Relaxed structures: Cmcm AgCuS(010) on P41212 SiO2(100)

3 cells of AgCuS(010) on 3 of SiO2(100), with [001] along [011]; the film is strained by +4.7% and +1.7% in the plane and −2.7% along its normal. The learned potential PET-MAD placed the film on the substrate, for up to three pairs of terminations. DFT then relaxed up to 6 Å on each side of the interface, with the rest of the substrate held and the rest of the film rigid, and the same atoms of each slab alone.

The interface (42 Ag, 42 Cu, 96 O, 42 S and 48 Si atoms), relaxed in r2SCAN+rVV10:
270
Lattice="4.9536 6.8552 0 -9.9073 6.8552 0 0 0 56" pbc="T T F"
O -6.232 7.179 6.647
O -1.278 7.179 6.647
O 3.676 7.179 6.647
Si -5.951 7.031 8.124
Si -0.997 7.031 8.124
Si 3.956 7.031 8.124
O -9.335 6.581 8.594
O -4.381 6.581 8.594
O 0.573 6.581 8.594
O -6.78 5.717 8.906
O -1.826 5.717 8.906
O 3.128 5.717 8.906
O -1.304 1.395 9.194
Si -3.35 5.606 9.199
Si 1.604 5.606 9.199
O -6.258 8.251 9.194
O -1.305 8.251 9.194
Si -3.35 12.461 9.199
O -3.793 4.533 10.247
O 1.16 4.533 10.247
O -3.793 11.389 10.247
Si -1.573 1.703 10.732
Si -6.527 8.559 10.732
Si -1.573 8.559 10.732
O -8.092 8.934 10.966
O -3.138 8.934 10.966
O 1.815 8.934 10.966
O -0.68 2.967 11.212
O -5.633 9.822 11.212
O -0.68 9.822 11.212
Si -4.078 3.332 11.323
Si 0.876 3.332 11.323
Si -4.078 10.187 11.323
O -6.164 7.269 11.646
O -1.21 7.269 11.646
O 3.744 7.269 11.646
O -3.779 3.877 12.797
O 1.174 3.877 12.797
O -3.779 10.733 12.797
Si -5.918 6.855 13.192
Si -0.964 6.855 13.192
Si 3.989 6.855 13.192
O -4.385 6.405 13.402
O 0.569 6.405 13.402
O -4.385 13.261 13.402
O -6.862 5.591 13.53
O -1.908 5.591 13.53
O 3.046 5.591 13.53
Si -3.441 5.141 13.74
Si 1.512 5.141 13.74
Si -3.441 11.997 13.74
O -1.303 1.264 14.136
O -6.256 8.119 14.136
O -1.303 8.119 14.136
O -3.651 4.691 15.274
O 1.302 4.691 15.274
O -3.651 11.547 15.274
Si -1.512 1.714 15.669
Si -6.466 8.569 15.669
Si -1.513 8.569 15.669
O -3.046 2.164 15.879
O -7.999 9.019 15.879
O -3.046 9.019 15.879
O -0.569 2.978 16.007
O -5.523 9.833 16.007
O -0.569 9.833 16.007
Si -3.989 3.428 16.217
Si 0.964 3.428 16.217
Si -3.989 10.283 16.217
O -6.128 7.305 16.613
O -1.174 7.305 16.613
O 3.779 7.305 16.613
O -3.779 3.877 17.75
O 1.174 3.877 17.75
O -3.779 10.733 17.75
Si -5.918 6.855 18.146
Si -0.964 6.855 18.146
Si 3.989 6.855 18.146
O -4.385 6.405 18.356
O 0.569 6.405 18.356
O -4.385 13.261 18.356
O -6.862 5.591 18.484
O -1.908 5.591 18.484
O 3.046 5.591 18.484
Si -3.441 5.141 18.694
Si 1.512 5.141 18.694
Si -3.441 11.997 18.694
O -1.303 1.264 19.09
O -6.256 8.119 19.09
O -1.303 8.119 19.09
O -3.651 4.691 20.227
O 1.302 4.691 20.227
O -3.651 11.547 20.227
Si -1.512 1.714 20.623
Si -6.466 8.569 20.623
Si -1.513 8.569 20.623
O -3.046 2.164 20.833
O -7.999 9.019 20.833
O -3.046 9.019 20.833
O -0.569 2.978 20.961
O -5.523 9.833 20.961
O -0.569 9.833 20.961
Si -3.989 3.428 21.171
Si 0.964 3.428 21.171
Si -3.989 10.283 21.171
O -6.228 7.316 21.596
O 3.82 7.316 21.569
O -1.137 7.361 21.608
O -3.694 3.837 22.704
O 1.15 3.866 22.71
O -3.745 10.711 22.696
O -4.258 6.365 22.889
Si -5.814 6.756 23.045
Si 4.056 6.75 23.059
Si -0.814 6.838 23.097
O 0.745 6.432 23.163
O 3.18 5.41 23.274
O -1.755 5.546 23.329
O -4.291 13.251 23.277
O -6.779 5.516 23.447
Si -3.321 5.202 23.488
Si 1.617 5.139 23.584
Si -3.381 11.961 23.646
O -1.395 0.978 24.135
O -5.889 7.868 24.202
O -1.089 7.96 24.217
O -3.658 5.064 25.058
O -7.927 9.194 25.066
O -3.72 11.47 25.144
O 1.399 4.856 25.17
O -0.548 3.153 25.307
Si -1.614 1.946 25.385
O -3.115 2.511 25.366
Si -6.53 8.531 25.516
Si -1.347 8.753 25.595
O -0.618 10.2 25.56
O -2.952 8.965 25.679
Si 0.986 3.406 25.797
Si -4.028 3.749 25.924
O -5.476 9.646 26.039
Si -3.937 10.183 26.104
S -7.09 7.051 26.982
S -1.325 1.042 27.297
S -0.593 7.74 27.332
O 1.078 3.239 27.379
O -3.802 4.046 27.481
O -3.668 10.636 27.619
Cu -9.022 7.973 27.952
Ag -5.077 5.913 28.094
Ag 1.731 6.582 28.148
Ag -5.459 12.448 28.158
Ag -1.367 3.573 28.52
Cu 0.701 9.182 28.457
Cu 2.184 3.951 28.819
Cu -2.482 11.36 28.81
Cu -1.475 6.263 29.146
Cu -4.12 9.161 29.102
Ag -6.678 8.258 29.163
S 0.357 5.162 29.679
S -3.419 7.15 29.657
Ag -1.494 8.977 29.803
S -5.793 10.542 29.78
S 0.178 0.67 30.297
S -3.213 2.706 30.41
S -6.474 5.13 30.578
Ag 1.471 2.399 31.422
Cu -1.45 1.698 31.472
Cu -4.854 3.784 31.467
Ag -2.103 4.687 31.473
Cu -8.188 6.391 31.452
Ag -5.609 7.213 31.584
Ag 0.502 7.862 31.608
Ag 3.736 5.853 31.669
Cu -2.6 7.383 31.833
Ag -2.938 10.415 31.82
Cu 0.731 5.121 31.915
Cu -5.751 9.932 31.995
S 2.409 4.109 32.939
S -0.893 6.395 32.939
S -4.196 8.68 32.939
S -1.721 1.826 33.734
S -5.024 4.111 33.734
S -8.326 6.396 33.734
Cu -0.072 0.682 34.724
Cu -3.374 2.967 34.724
Cu -6.677 5.253 34.724
Ag -0.48 3.542 34.964
Ag -3.783 5.827 34.964
Ag 1.994 6.97 34.975
Ag -7.085 8.112 34.964
Ag -1.309 9.255 34.975
Ag -4.611 11.54 34.975
Cu 2.406 4.11 35.219
Cu -0.896 6.395 35.219
Cu -4.199 8.68 35.219
S 0.758 5.252 36.209
S -2.545 7.537 36.209
S -5.847 9.822 36.209
S -0.07 0.684 37.003
S -3.373 2.969 37.003
S -6.675 5.254 37.003
Cu -1.723 1.825 37.994
Cu -5.025 4.11 37.994
Cu -8.328 6.395 37.994
Ag 1.171 2.399 38.233
Ag -2.132 4.684 38.233
Ag 3.645 5.828 38.244
Ag -5.434 6.969 38.233
Ag 0.342 8.113 38.244
Ag -2.96 10.398 38.244
Cu 0.755 5.252 38.488
Cu -2.547 7.537 38.488
Cu -5.85 9.822 38.488
S 2.409 4.109 39.479
S -0.893 6.395 39.479
S -4.196 8.68 39.479
S -1.721 1.826 40.273
S -5.024 4.111 40.273
S -8.326 6.396 40.273
Cu -0.072 0.682 41.264
Cu -3.374 2.967 41.264
Cu -6.677 5.253 41.264
Ag -0.48 3.542 41.503
Ag -3.783 5.827 41.503
Ag 1.994 6.97 41.514
Ag -7.085 8.112 41.503
Ag -1.309 9.255 41.514
Ag -4.611 11.54 41.514
Cu 2.406 4.11 41.758
Cu -0.896 6.395 41.758
Cu -4.199 8.68 41.758
S 0.758 5.252 42.748
S -2.545 7.537 42.748
S -5.847 9.822 42.748
S -0.07 0.684 43.543
S -3.373 2.969 43.543
S -6.675 5.254 43.543
Ag 1.217 2.481 44.643
Ag -2.086 4.766 44.643
Ag -5.388 7.051 44.643
Cu -1.685 1.881 44.714
Cu -4.987 4.166 44.714
Ag 3.612 5.801 44.683
Cu -8.29 6.451 44.714
Ag 0.309 8.086 44.683
Ag -2.993 10.372 44.683
Cu 0.73 5.247 45.041
Cu -2.573 7.532 45.041
Cu -5.875 9.818 45.041
S 2.419 4.157 46.022
S -0.884 6.442 46.022
S -4.186 8.727 46.022
Cu -0.081 0.673 46.394
Cu -3.383 2.959 46.394
Cu -6.686 5.244 46.394
S -1.507 2.141 47.119
S -4.809 4.426 47.119
S -8.112 6.712 47.119
Ag -0.222 3.964 48.034
Ag -3.524 6.249 48.034
Ag 2.097 7.239 48.043
Ag -6.827 8.534 48.034
Ag -1.205 9.524 48.043
Ag -4.508 11.809 48.043
Cu 2.54 4.42 48.375
Cu -0.762 6.705 48.375
Cu -4.064 8.99 48.375
S 0.937 5.623 49.363
S -2.366 7.908 49.363
S -5.668 10.193 49.363

The strained slab of Cmcm AgCuS(010) alone (42 Ag, 42 Cu and 42 S atoms), relaxed in r2SCAN+rVV10:
126
Lattice="4.9536 6.8552 0 -9.9073 6.8552 0 0 0 35.84" pbc="T T F"
S -1.613 2.001 6.805
S -4.92 4.28 6.805
S -8.211 6.582 6.81
Cu 0.023 0.838 7.757
Cu -3.285 3.114 7.752
Cu -6.582 5.406 7.757
Ag -0.467 3.636 8.128
Ag -3.757 5.907 8.122
Ag 2.181 7.197 8.102
Ag -7.058 8.213 8.129
Ag -1.129 9.48 8.105
Ag -4.419 11.777 8.105
S 0.903 5.387 9.033
S -2.423 7.681 9.031
S -5.695 9.967 9.034
Cu -0.852 6.402 9.736
Cu 2.468 4.119 9.783
Cu -4.15 8.694 9.823
S -0.06 0.686 10.139
S -3.361 2.969 10.135
S -6.662 5.255 10.14
Cu -1.726 1.808 11.116
Cu -5.023 4.091 11.115
Cu -8.33 6.377 11.113
Ag 1.143 2.351 11.449
Ag -2.15 4.635 11.44
Cu 0.806 5.275 11.447
Ag -5.473 6.917 11.467
Cu -2.485 7.552 11.455
Ag 0.409 8.159 11.522
Cu -5.797 9.847 11.467
Ag 3.72 5.885 11.55
Ag -2.872 10.454 11.562
S 2.422 4.075 12.626
S -0.88 6.36 12.626
S -4.183 8.645 12.626
S -1.708 1.791 13.421
S -5.01 4.077 13.421
S -8.313 6.362 13.421
Cu -0.058 0.648 14.412
Cu -3.361 2.933 14.412
Cu -6.663 5.218 14.412
Ag -0.467 3.507 14.65
Ag -3.769 5.792 14.65
Ag 2.007 6.936 14.662
Ag -7.072 8.077 14.65
Ag -1.295 9.221 14.662
Ag -4.598 11.506 14.662
Cu 2.42 4.075 14.906
Cu -0.883 6.36 14.906
Cu -4.185 8.645 14.906
S 0.771 5.217 15.896
S -2.531 7.502 15.896
S -5.834 9.787 15.896
S -0.057 0.649 16.69
S -3.359 2.934 16.69
S -6.662 5.219 16.69
Cu -1.709 1.79 17.681
Cu -5.012 4.075 17.681
Cu -8.314 6.36 17.681
Ag 1.184 2.364 17.92
Ag -2.118 4.649 17.92
Ag 3.658 5.793 17.931
Ag -5.421 6.934 17.92
Ag 0.356 8.078 17.931
Ag -2.947 10.363 17.931
Cu 0.768 5.218 18.175
Cu -2.534 7.503 18.175
Cu -5.837 9.788 18.175
S 2.422 4.075 19.166
S -0.88 6.36 19.166
S -4.183 8.645 19.166
S -1.708 1.791 19.96
S -5.01 4.077 19.96
S -8.313 6.362 19.96
Cu -0.058 0.648 20.951
Cu -3.361 2.933 20.951
Cu -6.663 5.218 20.951
Ag -0.467 3.507 21.19
Ag -3.769 5.792 21.19
Ag 2.007 6.936 21.201
Ag -7.072 8.077 21.19
Ag -1.295 9.221 21.201
Ag -4.598 11.506 21.201
Cu 2.42 4.075 21.445
Cu -0.883 6.36 21.445
Cu -4.185 8.645 21.445
S 0.771 5.217 22.435
S -2.531 7.502 22.435
S -5.834 9.787 22.435
S -0.057 0.649 23.23
S -3.359 2.934 23.23
S -6.662 5.219 23.23
Ag 1.23 2.446 24.33
Ag -2.072 4.731 24.33
Ag -5.375 7.016 24.33
Cu -1.671 1.846 24.401
Cu -4.974 4.131 24.401
Ag 3.625 5.767 24.37
Cu -8.276 6.416 24.401
Ag 0.323 8.052 24.37
Ag -2.98 10.337 24.37
Cu 0.743 5.213 24.728
Cu -2.559 7.498 24.728
Cu -5.862 9.783 24.728
S 2.432 4.122 25.709
S -0.87 6.407 25.709
S -4.173 8.692 25.709
Cu -0.068 0.639 26.081
Cu -3.37 2.924 26.081
Cu -6.672 5.209 26.081
S -1.493 2.107 26.806
S -4.796 4.392 26.806
S -8.098 6.677 26.806
Ag -0.208 3.93 27.721
Ag -3.511 6.215 27.721
Ag 2.111 7.204 27.73
Ag -6.813 8.5 27.721
Ag -1.192 9.489 27.73
Ag -4.494 11.774 27.73
Cu 2.554 4.385 28.062
Cu -0.749 6.67 28.062
Cu -4.051 8.955 28.062
S 0.95 5.588 29.05
S -2.352 7.873 29.05
S -5.655 10.158 29.05

The interface (42 Ag, 42 Cu, 96 O, 42 S and 48 Si atoms), relaxed in r2SCAN+rVV10:
270
Lattice="4.9536 6.8552 0 -9.9073 6.8552 0 0 0 56" pbc="T T F"
O -3.817 3.572 7.167
O 1.137 3.572 7.167
O -3.817 10.427 7.167
O -4.325 6.293 7.647
O 0.629 6.293 7.647
O -4.325 13.148 7.647
O -6.868 5.474 7.727
O -1.915 5.474 7.727
O 3.039 5.474 7.727
Si -3.462 4.84 7.93
Si 1.492 4.84 7.93
Si -3.462 11.696 7.93
Si -5.82 6.593 7.972
Si -0.867 6.593 7.972
Si 4.087 6.593 7.972
O -1.288 1.179 8.438
O -6.242 8.034 8.438
O -1.288 8.034 8.438
O -3.611 4.765 9.587
O 1.343 4.765 9.587
O -3.611 11.62 9.587
Si -1.517 1.758 9.963
Si -6.471 8.613 9.963
Si -1.517 8.613 9.963
O -3.048 2.177 10.159
O -0.561 3.012 10.247
O -8.001 9.032 10.159
O -3.048 9.032 10.159
O -5.515 9.867 10.247
O -0.561 9.867 10.247
Si -3.976 3.47 10.469
Si 0.978 3.47 10.469
Si -3.976 10.325 10.469
O -6.112 7.317 10.871
O -1.158 7.317 10.871
O 3.796 7.317 10.871
O -3.779 3.877 12.019
O 1.174 3.877 12.019
O -3.779 10.733 12.019
Si -5.918 6.855 12.414
Si -0.964 6.855 12.414
Si 3.989 6.855 12.414
O -4.385 6.405 12.624
O 0.569 6.405 12.624
O -4.385 13.261 12.624
O -6.862 5.591 12.752
O -1.908 5.591 12.752
O 3.046 5.591 12.752
Si -3.441 5.141 12.962
Si 1.512 5.141 12.962
Si -3.441 11.997 12.962
O -1.303 1.264 13.358
O -6.256 8.119 13.358
O -1.303 8.119 13.358
O -3.651 4.691 14.496
O 1.302 4.691 14.496
O -3.651 11.547 14.496
Si -1.512 1.714 14.891
Si -6.466 8.569 14.891
Si -1.513 8.569 14.891
O -3.046 2.164 15.101
O -7.999 9.019 15.101
O -3.046 9.019 15.101
O -0.569 2.978 15.229
O -5.523 9.833 15.229
O -0.569 9.833 15.229
Si -3.989 3.428 15.439
Si 0.964 3.428 15.439
Si -3.989 10.283 15.439
O -6.128 7.305 15.835
O -1.174 7.305 15.835
O 3.779 7.305 15.835
O -3.779 3.877 16.973
O 1.174 3.877 16.973
O -3.779 10.733 16.973
Si -5.918 6.855 17.368
Si -0.964 6.855 17.368
Si 3.989 6.855 17.368
O -4.385 6.405 17.578
O 0.569 6.405 17.578
O -4.385 13.261 17.578
O -6.862 5.591 17.706
O -1.908 5.591 17.706
O 3.046 5.591 17.706
Si -3.441 5.141 17.916
Si 1.512 5.141 17.916
Si -3.441 11.997 17.916
O -1.303 1.264 18.312
O -6.256 8.119 18.312
O -1.303 8.119 18.312
O -3.651 4.691 19.449
O 1.302 4.691 19.449
O -3.651 11.547 19.449
Si -1.512 1.714 19.845
Si -6.466 8.569 19.845
Si -1.513 8.569 19.845
O -3.046 2.164 20.055
O -7.999 9.019 20.055
O -3.046 9.019 20.055
O -0.569 2.978 20.183
O -5.523 9.833 20.183
O -0.569 9.833 20.183
Si -3.989 3.428 20.393
Si 0.964 3.428 20.393
Si -3.989 10.283 20.393
O 3.745 7.195 20.628
O -1.186 7.31 20.795
O -6.091 7.415 20.919
O 1.226 3.845 21.929
O -3.86 3.875 21.936
O -3.73 10.739 21.923
Si 4.042 6.807 22.153
O -9.258 6.44 22.291
Si -0.939 6.731 22.279
O 0.622 6.359 22.407
O -1.866 5.426 22.51
Si -5.862 6.933 22.451
O 3.117 5.579 22.633
O -4.32 6.446 22.619
O -6.785 5.616 22.657
Si -3.382 12.069 22.77
Si -3.414 5.126 22.852
Si 1.572 5.127 22.85
O -1.195 1.319 22.96
O -1.344 7.805 23.386
O -6.234 8.07 23.543
O -3.695 11.78 24.332
O -3.568 4.635 24.398
O 1.333 4.771 24.396
Si -1.436 1.742 24.48
O -3.149 9.189 24.589
O 1.929 8.874 24.663
Si -1.665 8.544 24.77
O -0.591 9.784 24.802
O -0.602 3.035 24.894
Si -6.46 8.733 25.031
Si -3.996 3.241 25.085
O -5.559 10.111 25.128
O -8.011 9.194 25.189
Si -3.987 10.428 25.153
O 3.971 7.239 25.322
Si 0.855 3.61 25.457
O -1.614 7.649 26.089
O -5.977 7.783 26.227
Ag -6.886 5.98 26.754
S 3.9 7.227 26.987
S -3.924 3.37 27.213
S -3.299 10.909 27.157
Cu 0.427 4.477 27.506
Cu -2.844 7.379 27.463
Ag 2.944 5.06 27.827
Cu -2.403 1.893 27.932
Ag -0.059 7.896 27.888
Cu -1.222 10.415 27.933
Cu -4.444 12.808 27.859
Ag 0.747 1.819 27.964
Ag -2.211 4.786 28.239
Cu -5.953 8.284 28.316
S -4.283 6.991 29.004
S -0.203 5.801 29.15
S -7.311 9.816 29.082
Ag -3.478 9.398 29.346
S 2.846 8.041 30.022
S -3.833 12.604 30.014
S -0.549 10.244 30.078
Ag -3.73 4.987 30.845
Ag 1.882 5.927 30.926
Ag -7.17 7.354 30.898
Cu 4.453 6.904 31.028
Cu 1.142 9.117 30.995
Cu -2.273 11.358 30.969
Ag -0.79 2.841 31.176
Cu 2.18 3.235 31.311
Cu -1.025 5.64 31.325
Cu -4.398 7.8 31.316
Ag -5.02 10.86 31.311
Ag -1.578 8.48 31.388
S 0.587 4.356 32.433
S -2.716 6.642 32.433
S -6.018 8.927 32.433
S 4.713 6.643 33.227
S 1.41 8.928 33.227
S -1.892 11.213 33.227
Cu 3.06 7.785 34.218
Cu -0.243 10.07 34.218
Cu -3.545 12.355 34.218
Ag 1 1.503 34.457
Ag -2.303 3.788 34.457
Ag 3.474 4.932 34.468
Ag -5.605 6.074 34.457
Ag 0.171 7.217 34.468
Ag -3.131 9.502 34.468
Cu 0.584 4.357 34.712
Cu -2.719 6.642 34.712
Cu -6.021 8.927 34.712
S 2.238 3.214 35.702
S -1.065 5.499 35.702
S -4.367 7.784 35.702
S 3.061 7.786 36.497
S -0.241 10.071 36.497
S -3.543 12.356 36.497
Cu 4.711 6.642 37.487
Cu 1.409 8.927 37.487
Cu -1.894 11.212 37.487
Ag -0.651 2.646 37.727
Ag -3.954 4.931 37.727
Ag 1.823 6.075 37.738
Ag -7.256 7.216 37.727
Ag -1.48 8.36 37.738
Ag -4.782 10.645 37.738
Cu 2.235 3.214 37.982
Cu -1.067 5.499 37.982
Cu -4.37 7.784 37.982
S 0.587 4.356 38.972
S -2.716 6.642 38.972
S -6.018 8.927 38.972
S 4.713 6.643 39.766
S 1.41 8.928 39.766
S -1.892 11.213 39.766
Cu 3.06 7.785 40.757
Cu -0.243 10.07 40.757
Cu -3.545 12.355 40.757
Ag 1 1.503 40.996
Ag -2.303 3.788 40.996
Ag 3.474 4.932 41.007
Ag -5.605 6.074 40.996
Ag 0.171 7.217 41.007
Ag -3.131 9.502 41.007
Cu 0.584 4.357 41.251
Cu -2.719 6.642 41.251
Cu -6.021 8.927 41.251
S 2.238 3.214 42.242
S -1.065 5.499 42.242
S -4.367 7.784 42.242
S 3.061 7.786 43.036
S -0.241 10.071 43.036
S -3.543 12.356 43.036
Ag -0.605 2.728 44.136
Ag -3.908 5.013 44.136
Ag -7.21 7.298 44.136
Ag 1.789 6.048 44.176
Cu 4.749 6.698 44.207
Ag -1.513 8.334 44.176
Cu 1.447 8.983 44.207
Ag -4.815 10.619 44.176
Cu -1.856 11.268 44.207
Cu 2.21 3.209 44.534
Cu -1.093 5.495 44.534
Cu -4.395 7.779 44.534
S 0.596 4.404 45.515
S -2.706 6.689 45.515
S -6.008 8.974 45.515
Cu 3.05 7.776 45.887
Cu -0.252 10.061 45.887
Cu -3.554 12.346 45.887
S -0.026 0.103 46.613
S -3.329 2.388 46.613
S -6.631 4.674 46.613
Ag 1.258 1.926 47.527
Ag -2.044 4.211 47.527
Ag 3.577 5.201 47.536
Ag -5.346 6.496 47.527
Ag 0.275 7.486 47.536
Ag -3.027 9.771 47.536
Cu 0.718 4.667 47.869
Cu -2.584 6.952 47.869
Cu -5.887 9.237 47.869
S 2.417 3.585 48.857
S -0.885 5.87 48.857
S -4.188 8.155 48.857
